Relaxed structures from a DFT study of Cl substituting for Al at the coincidence interface of Al-terminated θ-CuAl2(001) with two sheets of graphene

They can include metastable forms and reference structures, such as a clean host or a free molecule. Learned potentials proposed many of the starting structures, and made any amorphous part.

A periodic cell (Al59C80ClCu30), relaxed in r2SCAN+rVV10 with the first 58 atoms held:
170
Lattice="5.9905 5.9905 0 -11.981 5.9905 0 -0.4196 -0.4196 19.7198" pbc="T T T"
C -1.664 1.918 14.944
C -3.055 2.309 14.935
C 0.729 2.502 14.941
C -0.66 2.914 14.92
C -5.859 3.106 14.927
C -7.25 3.51 14.918
C -1.061 4.307 14.917
C -2.451 4.716 14.936
C -7.655 4.902 14.927
C -9.041 5.315 14.938
C -0.06 5.302 14.94
C -5.254 5.507 14.93
C 3.722 5.499 14.941
C 2.335 5.91 14.925
C -2.864 6.102 14.932
C -4.254 6.506 14.918
C -9.45 6.704 14.92
C -10.842 7.105 14.925
C 1.934 7.302 14.92
C -8.452 7.706 14.935
C 0.545 7.71 14.938
C -4.659 7.897 14.932
C -6.044 8.309 14.936
C -2.257 8.504 14.942
C -8.843 9.097 14.944
C -6.454 9.7 14.917
C -7.846 10.1 14.92
C -5.459 10.701 14.94
C -1.261 0.516 14.996
C 1.737 3.51 14.996
C -3.456 3.708 14.985
C -4.858 4.113 14.963
C 1.332 4.911 14.953
C -6.648 5.902 14.963
C -11.84 6.102 14.953
C -0.46 6.701 14.998
C -1.862 7.109 14.981
C -7.053 7.305 14.985
C -3.652 8.898 14.981
C -4.059 10.301 14.998
Cu -1.098 0.675 17.244
Cu 1.895 3.673 17.244
Cu -3.961 3.789 17.232
Cu -6.971 6.799 17.232
Cu -0.973 6.787 17.231
Cu -3.974 9.788 17.231
Al -3.086 1.701 18.49
Al -6.033 2.825 18.484
Al -0.11 2.755 18.494
Al -7.935 4.728 18.484
Al -1.942 4.727 18.487
Al 3.975 4.66 18.494
Al -10.982 5.792 18.486
Al -4.933 5.828 18.483
Al 1.022 5.769 18.486
Al -9.06 7.675 18.49
Al -3.03 7.73 18.478
Al -6.034 8.819 18.487
Al 1.438 2.104 1.092
Al -1.544 3.22 1.083
Al -5.634 5.134 1.072
Al 0.339 5.122 1.091
Al -8.624 6.222 1.094
Al -2.634 6.228 1.091
Al 3.326 6.208 1.09
Al -4.527 8.121 1.088
Al 1.457 8.123 1.085
Al -7.537 9.216 1.085
Al -1.534 9.23 1.089
Al -5.644 11.1 1.093
Cu -0.61 1.166 2.266
Cu -3.594 4.181 2.264
Cu 2.391 4.162 2.267
Cu -6.58 7.176 2.267
Cu -0.592 7.18 2.267
Cu -3.59 10.168 2.272
Al -2.633 2.143 3.442
Al -5.634 3.227 3.448
Al 0.362 3.199 3.44
Al -4.562 6.209 3.445
Al 1.436 6.209 3.439
Al -2.629 8.142 3.444
Al -7.552 5.146 3.465
Al -1.544 5.127 3.454
Al 4.43 5.127 3.456
Al -10.545 6.209 3.454
Al -8.625 8.124 3.454
Al -5.624 9.206 3.468
Cu -0.586 1.174 4.654
Cu -3.597 4.18 4.65
Cu 2.393 4.159 4.652
Cu -6.586 7.167 4.654
Cu -0.603 7.182 4.652
Cu -3.586 10.165 4.66
Al -4.555 2.144 5.8
Al -1.534 3.219 5.766
Al -5.652 5.132 5.816
Al 0.349 5.115 5.764
Al -8.656 6.247 5.796
Al 3.334 6.231 5.772
Al -2.691 6.265 5.768
Al -4.575 8.151 5.839
Al -7.532 9.214 5.798
Al -1.55 9.231 5.826
Al -5.64 11.108 5.808
Al 1.402 2.174 5.901
Cu -0.627 1.146 7.066
Cu -3.588 4.188 7.092
Cu 2.431 4.206 7.058
Cu -6.603 7.187 7.107
Cu -0.615 7.165 7.095
Cu -3.607 10.18 7.115
Al -1.461 5.034 7.857
Al -2.704 2.086 8.014
Al 1.488 6.272 8.016
Al -5.68 3.268 8.066
Al -7.533 5.129 8.083
Al 4.417 5.142 8.124
Al -4.532 6.249 8.074
Al -10.508 6.268 8.066
Al -8.661 8.124 8.072
Al -2.698 8.085 8.066
Al -5.703 9.275 8.094
Cl -0.166 3.803 9.068
C -6.034 8.425 11.644
C -5.03 9.429 11.644
C -1.241 0.639 11.7
C -2.633 1.041 11.695
C 1.154 1.239 11.71
C -0.238 1.643 11.746
C 2.157 2.241 11.718
C -3.036 2.435 11.698
C -4.431 2.839 11.669
C -7.231 3.633 11.662
C -8.624 4.037 11.654
C -4.835 4.232 11.668
C 4.149 4.232 11.67
C -6.228 4.636 11.662
C 2.756 4.636 11.708
C -2.437 4.83 11.722
C -3.831 5.234 11.68
C 5.153 5.236 11.667
C -9.028 5.43 11.653
C -10.422 5.836 11.664
C -1.434 5.833 11.731
C -6.632 6.029 11.655
C 2.354 6.029 11.699
C -8.025 6.433 11.655
C 0.96 6.431 11.709
C -4.235 6.628 11.668
C -5.628 7.032 11.652
C -1.839 7.226 11.69
C -3.232 7.631 11.672
C -8.431 7.827 11.671
C 0.556 7.826 11.673
C -0.836 8.23 11.673
C -7.427 8.83 11.659
C -3.636 9.024 11.655
C -5.435 10.822 11.656
C -0.641 3.033 11.813
C -2.033 3.437 11.754
C 1.753 3.634 11.765
C 0.363 4.037 11.83
C -0.041 5.429 11.775
Cu -1.041 0.731 19.603
Cu 1.95 3.729 19.605
Cu -4 3.766 19.594
Cu -6.994 6.765 19.596
Cu -1.006 6.765 19.596
Cu -3.999 9.754 19.599

A periodic cell (Al60C80Cu30), relaxed in r2SCAN+rVV10 with the first 58 atoms held:
170
Lattice="5.9905 5.9905 0 -11.981 5.9905 0 -0.4196 -0.4196 19.7198" pbc="T T T"
C -1.664 1.918 14.944
C -3.055 2.309 14.935
C 0.729 2.502 14.941
C -0.66 2.914 14.92
C -5.859 3.106 14.927
C -7.25 3.51 14.918
C -1.061 4.307 14.917
C -2.451 4.716 14.936
C -7.655 4.902 14.927
C -9.041 5.315 14.938
C -0.06 5.302 14.94
C -5.254 5.507 14.93
C 3.722 5.499 14.941
C 2.335 5.91 14.925
C -2.864 6.102 14.932
C -4.254 6.506 14.918
C -9.45 6.704 14.92
C -10.842 7.105 14.925
C 1.934 7.302 14.92
C -8.452 7.706 14.935
C 0.545 7.71 14.938
C -4.659 7.897 14.932
C -6.044 8.309 14.936
C -2.257 8.504 14.942
C -8.843 9.097 14.944
C -6.454 9.7 14.917
C -7.846 10.1 14.92
C -5.459 10.701 14.94
C -1.261 0.516 14.996
C 1.737 3.51 14.996
C -3.456 3.708 14.985
C -4.858 4.113 14.963
C 1.332 4.911 14.953
C -6.648 5.902 14.963
C -11.84 6.102 14.953
C -0.46 6.701 14.998
C -1.862 7.109 14.981
C -7.053 7.305 14.985
C -3.652 8.898 14.981
C -4.059 10.301 14.998
Cu -1.098 0.675 17.244
Cu 1.895 3.673 17.244
Cu -3.961 3.789 17.232
Cu -6.971 6.799 17.232
Cu -0.973 6.787 17.231
Cu -3.974 9.788 17.231
Al -3.086 1.701 18.49
Al -6.033 2.825 18.484
Al -0.11 2.755 18.494
Al -7.935 4.728 18.484
Al -1.942 4.727 18.487
Al 3.975 4.66 18.494
Al -10.982 5.792 18.486
Al -4.933 5.828 18.483
Al 1.022 5.769 18.486
Al -9.06 7.675 18.49
Al -3.03 7.73 18.478
Al -6.034 8.819 18.487
Al 1.435 2.11 1.113
Al -1.546 3.215 1.101
Al -5.629 5.134 1.088
Al 0.342 5.12 1.11
Al -8.629 6.228 1.099
Al -2.636 6.229 1.101
Al 3.329 6.205 1.113
Al -4.53 8.125 1.099
Al 1.459 8.123 1.1
Al -7.544 9.213 1.1
Al -1.532 9.226 1.106
Al -5.644 11.105 1.109
Cu -0.609 1.17 2.3
Cu -3.586 4.178 2.285
Cu 2.389 4.163 2.301
Cu -6.583 7.175 2.283
Cu -0.59 7.172 2.289
Cu -3.588 10.171 2.287
Al -2.631 2.142 3.479
Al -5.619 3.211 3.473
Al 0.363 3.2 3.493
Al -7.548 5.142 3.47
Al -1.555 5.139 3.475
Al 4.42 5.135 3.492
Al -10.55 6.205 3.478
Al -4.553 6.207 3.465
Al 1.435 6.201 3.48
Al -8.62 8.132 3.477
Al -2.625 8.136 3.467
Al -5.623 9.206 3.471
Cu -0.599 1.174 4.701
Cu -3.59 4.176 4.68
Cu 2.394 4.171 4.702
Cu -6.586 7.171 4.677
Cu -0.597 7.172 4.684
Cu -3.589 10.164 4.681
Al -4.536 2.124 5.841
Al -1.542 3.227 5.849
Al -5.644 5.121 5.829
Al -8.638 6.225 5.836
Al -2.646 6.222 5.837
Al -4.538 8.115 5.832
Al -7.53 9.217 5.846
Al -1.538 9.22 5.839
Al -5.639 11.109 5.849
Al 1.447 2.128 5.866
Al 0.346 5.125 5.851
Al 3.346 6.217 5.867
Cu -3.594 4.175 7.125
Cu -6.587 7.168 7.121
Cu -0.6 7.176 7.132
Cu -3.586 10.162 7.126
Cu -0.596 1.18 7.161
Cu 2.401 4.175 7.16
Al -2.685 2.105 8.101
Al -5.669 3.261 8.088
Al 0.297 3.283 8.099
Al -7.51 5.104 8.091
Al -1.541 5.12 8.108
Al 4.509 5.063 8.096
Al -10.491 6.238 8.102
Al -4.521 6.241 8.085
Al 1.47 6.257 8.106
Al -8.658 8.079 8.098
Al -2.687 8.08 8.078
Al -5.635 9.213 8.11
C -1.193 0.554 11.619
C -2.585 0.957 11.616
C -0.19 1.557 11.617
C -2.99 2.35 11.608
C -4.384 2.755 11.609
C -0.594 2.95 11.614
C -1.987 3.354 11.609
C -7.184 3.549 11.625
C 1.802 3.549 11.619
C -8.576 3.953 11.617
C 0.409 3.953 11.616
C -4.788 4.148 11.618
C -6.181 4.552 11.626
C 2.806 4.552 11.617
C -2.392 4.747 11.606
C -3.785 5.151 11.614
C -8.98 5.346 11.608
C 0.005 5.346 11.611
C -10.374 5.751 11.607
C -1.388 5.751 11.607
C -6.584 5.944 11.618
C 2.402 5.944 11.613
C -7.977 6.349 11.609
C 1.009 6.349 11.606
C -4.188 6.544 11.618
C -5.581 6.948 11.614
C -10.779 7.144 11.614
C -1.793 7.144 11.617
C -3.185 7.548 11.622
C -8.382 7.743 11.609
C 0.603 7.743 11.608
C -9.776 8.147 11.617
C -0.789 8.147 11.617
C -5.986 8.341 11.606
C -7.379 8.746 11.609
C -3.589 8.94 11.617
C -4.982 9.345 11.606
C -7.783 10.138 11.615
C -5.387 10.738 11.611
C -6.779 11.142 11.616
Cu -1.041 0.731 19.621
Cu 1.95 3.729 19.622
Cu -3.997 3.766 19.606
Cu -6.994 6.763 19.605
Cu -1.005 6.763 19.61
Cu -3.997 9.755 19.61

A slab (Al59C80ClCu30), relaxed in r2SCAN+rVV10 with the first 58 atoms held:
170
Lattice="5.9905 5.9905 0 -11.981 5.9905 0 0 0 29.23" pbc="T T F"
C -1.664 1.918 9.841
C -3.055 2.309 9.832
C 0.729 2.502 9.838
C -0.66 2.914 9.816
C -5.859 3.106 9.823
C -1.061 4.307 9.814
C -2.451 4.716 9.832
C -7.655 4.902 9.823
C 1.332 4.911 9.85
C -9.041 5.315 9.835
C -0.06 5.302 9.836
C -5.254 5.507 9.826
C 3.722 5.499 9.838
C 2.335 5.91 9.822
C -11.84 6.102 9.85
C -2.864 6.102 9.829
C -4.254 6.506 9.815
C -9.45 6.704 9.817
C -10.842 7.105 9.822
C 1.934 7.302 9.817
C -8.452 7.706 9.832
C 0.545 7.71 9.835
C -4.659 7.897 9.829
C -6.044 8.309 9.832
C -2.257 8.504 9.838
C -8.843 9.097 9.841
C -1.26 9.5 9.814
C -6.454 9.7 9.814
C -7.846 10.1 9.816
C -5.459 10.701 9.836
C 1.737 3.51 9.893
C -3.456 3.708 9.882
C -4.858 4.113 9.86
C -6.648 5.902 9.86
C 4.729 6.506 9.893
C -0.46 6.701 9.895
C -1.862 7.109 9.878
C -7.053 7.305 9.882
C -3.652 8.898 9.878
C -4.059 10.301 9.895
Cu -1.098 0.675 12.141
Cu 1.895 3.673 12.141
Cu -3.961 3.789 12.129
Cu -6.971 6.799 12.129
Cu -0.973 6.787 12.128
Cu -3.974 9.788 12.128
Al -3.086 1.701 13.387
Al -0.11 2.755 13.391
Al -7.935 4.728 13.38
Al -1.942 4.727 13.384
Al 3.975 4.66 13.391
Al -10.982 5.792 13.383
Al -4.933 5.828 13.38
Al 1.022 5.769 13.383
Al -9.06 7.675 13.387
Al -3.03 7.73 13.375
Al -6.034 8.819 13.384
Al -0.043 8.815 13.38
C -1.225 0.732 6.484
C 1.171 1.331 6.482
C -0.222 1.735 6.482
C 2.174 2.334 6.483
C -3.022 2.529 6.483
C -4.416 2.933 6.483
C -0.626 3.128 6.481
C -2.019 3.532 6.481
C -7.216 3.727 6.482
C 1.77 3.727 6.484
C 0.377 4.131 6.483
C -4.82 4.326 6.483
C 4.166 4.326 6.482
C -6.213 4.73 6.482
C 2.773 4.73 6.482
C -2.424 4.925 6.482
C -3.817 5.329 6.482
C 5.169 5.329 6.483
C -9.013 5.524 6.482
C -0.027 5.525 6.483
C -10.406 5.928 6.481
C -1.421 5.928 6.484
C -6.617 6.123 6.483
C 2.369 6.124 6.482
C -8.01 6.527 6.482
C 0.976 6.527 6.482
C -4.22 6.723 6.482
C -5.614 7.126 6.482
C 3.372 7.126 6.483
C -1.824 7.322 6.484
C -3.218 7.725 6.484
C -8.414 7.921 6.482
C 0.572 7.921 6.482
C -0.821 8.324 6.482
C -6.018 8.52 6.482
C -7.411 8.923 6.481
C -3.622 9.119 6.484
C -5.015 9.522 6.483
C -2.619 10.121 6.483
C -5.418 10.916 6.483
Cu -1.043 0.734 14.515
Cu 1.949 3.733 14.517
Cu -3.997 3.766 14.502
Cu -6.992 6.762 14.498
Cu -1.004 6.76 14.508
Cu -3.998 9.757 14.504
Al 1.011 1.696 15.72
Al -1.971 2.793 15.717
Al -6.046 4.706 15.692
Al -0.077 4.703 15.726
Al -9.05 5.815 15.696
Al -3.048 5.803 15.715
Al 2.904 5.79 15.719
Al -4.942 7.701 15.699
Al 1.036 7.704 15.711
Al -7.968 8.794 15.703
Al -1.949 8.798 15.713
Al -6.07 10.689 15.715
Cu -1.034 0.757 16.915
Cu 1.967 3.748 16.921
Cu -4.001 3.752 16.907
Cu -6.997 6.751 16.887
Cu -1.005 6.751 16.918
Cu -4.008 9.753 16.892
Al -3.072 1.703 18.122
Al -0.054 2.795 18.098
Al -7.947 4.703 18.066
Al -1.967 4.726 18.099
Al 3.971 4.746 18.121
Al -10.97 5.796 18.079
Al -4.965 5.784 18.076
Al 1.007 5.774 18.125
Al -9.037 7.723 18.085
Al -3.031 7.716 18.085
Al -6.061 8.805 18.065
Al -0.019 8.758 18.113
Cu -1.023 0.761 19.31
Cu -4.006 3.755 19.306
Cu 1.976 3.758 19.331
Cu -7.005 6.754 19.265
Cu -1.007 6.756 19.329
Cu -4.009 9.745 19.267
Al -1.89 2.88 20.401
Al -6.06 4.723 20.437
Al -9.043 5.792 20.426
Al -4.967 7.708 20.428
Al -7.924 8.794 20.447
Al -1.967 8.827 20.447
Al -6.043 10.694 20.439
Al 1.049 1.696 20.454
Al -3.07 5.822 20.452
Al 2.915 5.822 20.563
Al 1.057 7.691 20.559
Al 0.063 4.843 20.66
Cu -1.005 0.768 21.739
Cu -4.005 3.763 21.738
Cu -7.005 6.771 21.702
Cu -3.992 9.744 21.699
Cu 2.05 3.725 21.759
Cu -1.046 6.823 21.758
Al -0.066 2.856 22.693
Al 4.174 4.601 22.683
Al -1.921 4.715 22.701
Al -10.939 5.773 22.721
Al -4.975 5.812 22.72
Al -9.093 7.636 22.699
Al -3.127 7.665 22.7
Al -5.973 8.752 22.744
Al -0.182 8.949 22.68
Al -2.846 1.928 22.831
Al -8.01 4.796 22.751
Cl 2.422 7.183 24.704

A slab (Al59C80ClCu30), relaxed in r2SCAN+rVV10 with the first 58 atoms held:
170
Lattice="5.9905 5.9905 0 -11.981 5.9905 0 0 0 29.23" pbc="T T F"
C -1.664 1.918 9.841
C -3.055 2.309 9.832
C 0.729 2.502 9.838
C -0.66 2.914 9.816
C -5.859 3.106 9.823
C -1.061 4.307 9.814
C -2.451 4.716 9.832
C -7.655 4.902 9.823
C 1.332 4.911 9.85
C -9.041 5.315 9.835
C -0.06 5.302 9.836
C -5.254 5.507 9.826
C 3.722 5.499 9.838
C 2.335 5.91 9.822
C -11.84 6.102 9.85
C -2.864 6.102 9.829
C -4.254 6.506 9.815
C -9.45 6.704 9.817
C -10.842 7.105 9.822
C 1.934 7.302 9.817
C -8.452 7.706 9.832
C 0.545 7.71 9.835
C -4.659 7.897 9.829
C -6.044 8.309 9.832
C -2.257 8.504 9.838
C -8.843 9.097 9.841
C -1.26 9.5 9.814
C -6.454 9.7 9.814
C -7.846 10.1 9.816
C -5.459 10.701 9.836
C 1.737 3.51 9.893
C -3.456 3.708 9.882
C -4.858 4.113 9.86
C -6.648 5.902 9.86
C 4.729 6.506 9.893
C -0.46 6.701 9.895
C -1.862 7.109 9.878
C -7.053 7.305 9.882
C -3.652 8.898 9.878
C -4.059 10.301 9.895
Cu -1.098 0.675 12.141
Cu 1.895 3.673 12.141
Cu -3.961 3.789 12.129
Cu -6.971 6.799 12.129
Cu -0.973 6.787 12.128
Cu -3.974 9.788 12.128
Al -3.086 1.701 13.387
Al -0.11 2.755 13.391
Al -7.935 4.728 13.38
Al -1.942 4.727 13.384
Al 3.975 4.66 13.391
Al -10.982 5.792 13.383
Al -4.933 5.828 13.38
Al 1.022 5.769 13.383
Al -9.06 7.675 13.387
Al -3.03 7.73 13.375
Al -6.034 8.819 13.384
Al -0.043 8.815 13.38
C -0.199 1.518 6.486
C -2.998 2.313 6.486
C -4.392 2.716 6.486
C -0.602 2.912 6.485
C -1.996 3.315 6.485
C 1.794 3.511 6.488
C 0.4 3.914 6.487
C -4.796 4.11 6.487
C -6.189 4.513 6.486
C 2.797 4.513 6.486
C -2.4 4.709 6.486
C -3.793 5.112 6.486
C -8.989 5.308 6.486
C -0.003 5.308 6.486
C -10.382 5.711 6.485
C -1.397 5.711 6.487
C -6.593 5.907 6.487
C 2.393 5.907 6.485
C -7.986 6.31 6.486
C 0.999 6.31 6.485
C -4.197 6.506 6.486
C 4.789 6.506 6.487
C -5.59 6.909 6.486
C 3.396 6.909 6.486
C -10.786 7.105 6.485
C -1.8 7.105 6.488
C -3.194 7.508 6.488
C -8.39 7.704 6.486
C 0.596 7.704 6.486
C -9.784 8.107 6.486
C -0.798 8.108 6.487
C -5.994 8.303 6.486
C -7.387 8.707 6.485
C -3.598 8.902 6.488
C -4.991 9.306 6.487
C -1.201 9.501 6.486
C -2.595 9.905 6.486
C -7.791 10.1 6.485
C -5.395 10.699 6.486
C -6.788 11.103 6.486
Cu -1.038 0.731 14.512
Cu 1.95 3.732 14.514
Cu -4 3.769 14.504
Cu -6.993 6.76 14.502
Cu -1.006 6.765 14.506
Cu -3.996 9.755 14.505
Al 1.025 1.686 15.707
Al -1.971 2.798 15.704
Al -6.047 4.715 15.706
Al -0.084 4.706 15.718
Al -9.04 5.801 15.713
Al -3.059 5.813 15.711
Al 2.906 5.795 15.705
Al -4.95 7.703 15.709
Al 1.032 7.712 15.712
Al -7.959 8.785 15.704
Al -1.957 8.802 15.723
Al -6.059 10.677 15.712
Cu -1.022 0.749 16.897
Cu 1.969 3.748 16.899
Cu -4.008 3.764 16.912
Cu -6.996 6.751 16.912
Cu -1.016 6.761 16.909
Cu -3.999 9.744 16.908
Al -3.048 1.736 18.087
Al -0.077 2.806 18.075
Al -7.955 4.727 18.095
Al 4.027 4.694 18.073
Al -2.006 4.755 18.114
Al -10.958 5.783 18.08
Al -4.98 5.779 18.116
Al 1.016 5.796 18.081
Al -9.022 7.713 18.088
Al -3.066 7.697 18.116
Al -6.007 8.758 18.109
Al -0.042 8.796 18.091
Cu -1.015 0.759 19.274
Cu -4.006 3.764 19.322
Cu 1.98 3.753 19.274
Cu -6.995 6.755 19.323
Cu -1.017 6.758 19.304
Cu -4.004 9.746 19.305
Al 1.026 1.719 20.437
Al -1.93 2.804 20.449
Al -0.052 4.709 20.442
Al 2.937 5.794 20.435
Al -7.955 8.825 20.448
Al -1.89 8.869 20.401
Al -6.056 10.712 20.445
Al -9.057 5.824 20.451
Al 1.052 7.692 20.45
Al -5.926 4.84 20.649
Al -3.072 5.827 20.553
Al -4.93 7.692 20.551
Cu -1.011 0.782 21.715
Cu -3.94 3.73 21.749
Cu 2.002 3.758 21.707
Cu -1.006 6.763 21.734
Cu -4 9.755 21.736
Cu -7.031 6.82 21.751
Al -3.106 1.65 22.699
Al 0.011 2.776 22.743
Al -1.823 4.611 22.68
Al -7.909 4.717 22.701
Al 3.99 4.782 22.745
Al -10.951 5.819 22.72
Al 1.041 5.781 22.722
Al -9.103 7.672 22.705
Al -0.062 8.847 22.694
Al -6.158 8.935 22.682
Al -2.855 7.908 22.823
Cl -3.592 7.17 24.692

A slab (Al59C80ClCu30), relaxed in r2SCAN+rVV10 with the first 58 atoms held:
170
Lattice="5.9905 5.9905 0 -11.981 5.9905 0 0 0 29.23" pbc="T T F"
C -1.664 1.918 9.841
C -3.055 2.309 9.832
C 0.729 2.502 9.838
C -0.66 2.914 9.816
C -5.859 3.106 9.823
C -1.061 4.307 9.814
C -2.451 4.716 9.832
C -7.655 4.902 9.823
C 1.332 4.911 9.85
C -9.041 5.315 9.835
C -0.06 5.302 9.836
C -5.254 5.507 9.826
C 3.722 5.499 9.838
C 2.335 5.91 9.822
C -11.84 6.102 9.85
C -2.864 6.102 9.829
C -4.254 6.506 9.815
C -9.45 6.704 9.817
C -10.842 7.105 9.822
C 1.934 7.302 9.817
C -8.452 7.706 9.832
C 0.545 7.71 9.835
C -4.659 7.897 9.829
C -6.044 8.309 9.832
C -2.257 8.504 9.838
C -8.843 9.097 9.841
C -1.26 9.5 9.814
C -6.454 9.7 9.814
C -7.846 10.1 9.816
C -5.459 10.701 9.836
C 1.737 3.51 9.893
C -3.456 3.708 9.882
C -4.858 4.113 9.86
C -6.648 5.902 9.86
C 4.729 6.506 9.893
C -0.46 6.701 9.895
C -1.862 7.109 9.878
C -7.053 7.305 9.882
C -3.652 8.898 9.878
C -4.059 10.301 9.895
Cu -1.098 0.675 12.141
Cu 1.895 3.673 12.141
Cu -3.961 3.789 12.129
Cu -6.971 6.799 12.129
Cu -0.973 6.787 12.128
Cu -3.974 9.788 12.128
Al -3.086 1.701 13.387
Al -0.11 2.755 13.391
Al -7.935 4.728 13.38
Al -1.942 4.727 13.384
Al 3.975 4.66 13.391
Al -10.982 5.792 13.383
Al -4.933 5.828 13.38
Al 1.022 5.769 13.383
Al -9.06 7.675 13.387
Al -3.03 7.73 13.375
Al -6.034 8.819 13.384
Al -0.043 8.815 13.38
C -0.22 1.532 6.486
C -3.02 2.327 6.486
C -4.414 2.73 6.486
C -0.624 2.926 6.485
C -2.017 3.329 6.485
C 1.772 3.525 6.488
C 0.379 3.928 6.486
C -4.817 4.124 6.487
C -6.211 4.527 6.486
C 2.775 4.528 6.486
C -2.421 4.723 6.486
C -3.815 5.127 6.486
C -9.011 5.322 6.486
C -0.025 5.322 6.486
C -10.404 5.726 6.485
C -1.418 5.726 6.487
C -6.615 5.921 6.487
C 2.371 5.921 6.485
C -8.008 6.325 6.486
C 0.978 6.325 6.485
C -4.218 6.52 6.486
C 4.767 6.52 6.487
C -5.612 6.924 6.486
C 3.374 6.924 6.486
C -10.808 7.119 6.485
C -1.822 7.119 6.488
C -3.216 7.523 6.488
C -8.412 7.718 6.486
C 0.574 7.718 6.486
C -9.805 8.122 6.486
C -0.819 8.122 6.486
C -6.016 8.317 6.486
C -7.409 8.721 6.485
C -3.619 8.916 6.488
C -5.013 9.32 6.487
C -1.223 9.515 6.485
C -2.616 9.919 6.486
C -7.813 10.115 6.485
C -5.416 10.714 6.486
C -6.81 11.117 6.486
Cu -1.04 0.732 14.514
Cu 1.95 3.728 14.517
Cu -4.001 3.766 14.498
Cu -6.995 6.765 14.498
Cu -1.004 6.763 14.507
Cu -3.998 9.755 14.506
Al 1.019 1.691 15.719
Al -1.97 2.796 15.698
Al -6.053 4.715 15.693
Al -0.077 4.699 15.72
Al -9.049 5.808 15.708
Al -3.059 5.809 15.707
Al 2.914 5.778 15.72
Al -4.957 7.706 15.707
Al 1.04 7.703 15.706
Al -7.961 8.795 15.709
Al -1.953 8.806 15.713
Al -6.064 10.685 15.711
Cu -1.027 0.75 16.908
Cu 1.97 3.745 16.923
Cu -4.014 3.761 16.894
Cu -7.008 6.753 16.9
Cu -1.013 6.755 16.903
Cu -4.009 9.75 16.904
Al -3.06 1.727 18.071
Al -0.058 2.795 18.099
Al -7.976 4.729 18.097
Al -1.988 4.728 18.097
Al 4.019 4.689 18.109
Al -10.97 5.78 18.09
Al -4.984 5.797 18.083
Al 1.005 5.775 18.098
Al -9.032 7.72 18.104
Al -3.055 7.713 18.083
Al -6.034 8.768 18.096
Al -0.064 8.79 18.091
Cu -1.024 0.753 19.284
Cu -4.021 3.764 19.279
Cu 1.985 3.753 19.333
Cu -1.026 6.749 19.295
Cu -7.009 6.756 19.308
Cu -4.023 9.73 19.299
Al -1.966 2.833 20.435
Al -6.081 4.71 20.447
Al -9.081 5.8 20.43
Al 2.889 5.835 20.442
Al -3.119 5.853 20.433
Al 1.012 1.71 20.459
Al -0.072 4.718 20.485
Al 1.003 7.726 20.466
Al -7.943 8.785 20.509
Al -1.974 8.798 20.454
Al -6.058 10.681 20.485
Al -5.069 7.782 20.609
Cu -1.042 0.768 21.692
Cu -4.035 3.783 21.718
Cu -7.081 6.722 21.742
Cu -1.038 6.764 21.746
Cu -4.004 9.776 21.713
Cu 1.986 3.756 21.798
Al 4.094 4.649 22.605
Al -3.074 1.742 22.706
Al -0.126 2.815 22.721
Al -1.971 4.695 22.701
Al -4.974 5.841 22.71
Al 1.077 5.883 22.705
Al -9.232 7.543 22.674
Al -3.127 7.695 22.706
Al -0.127 8.858 22.71
Al -7.997 4.702 22.762
Al -11.063 5.701 22.834
Cl -6.681 10.38 24.458
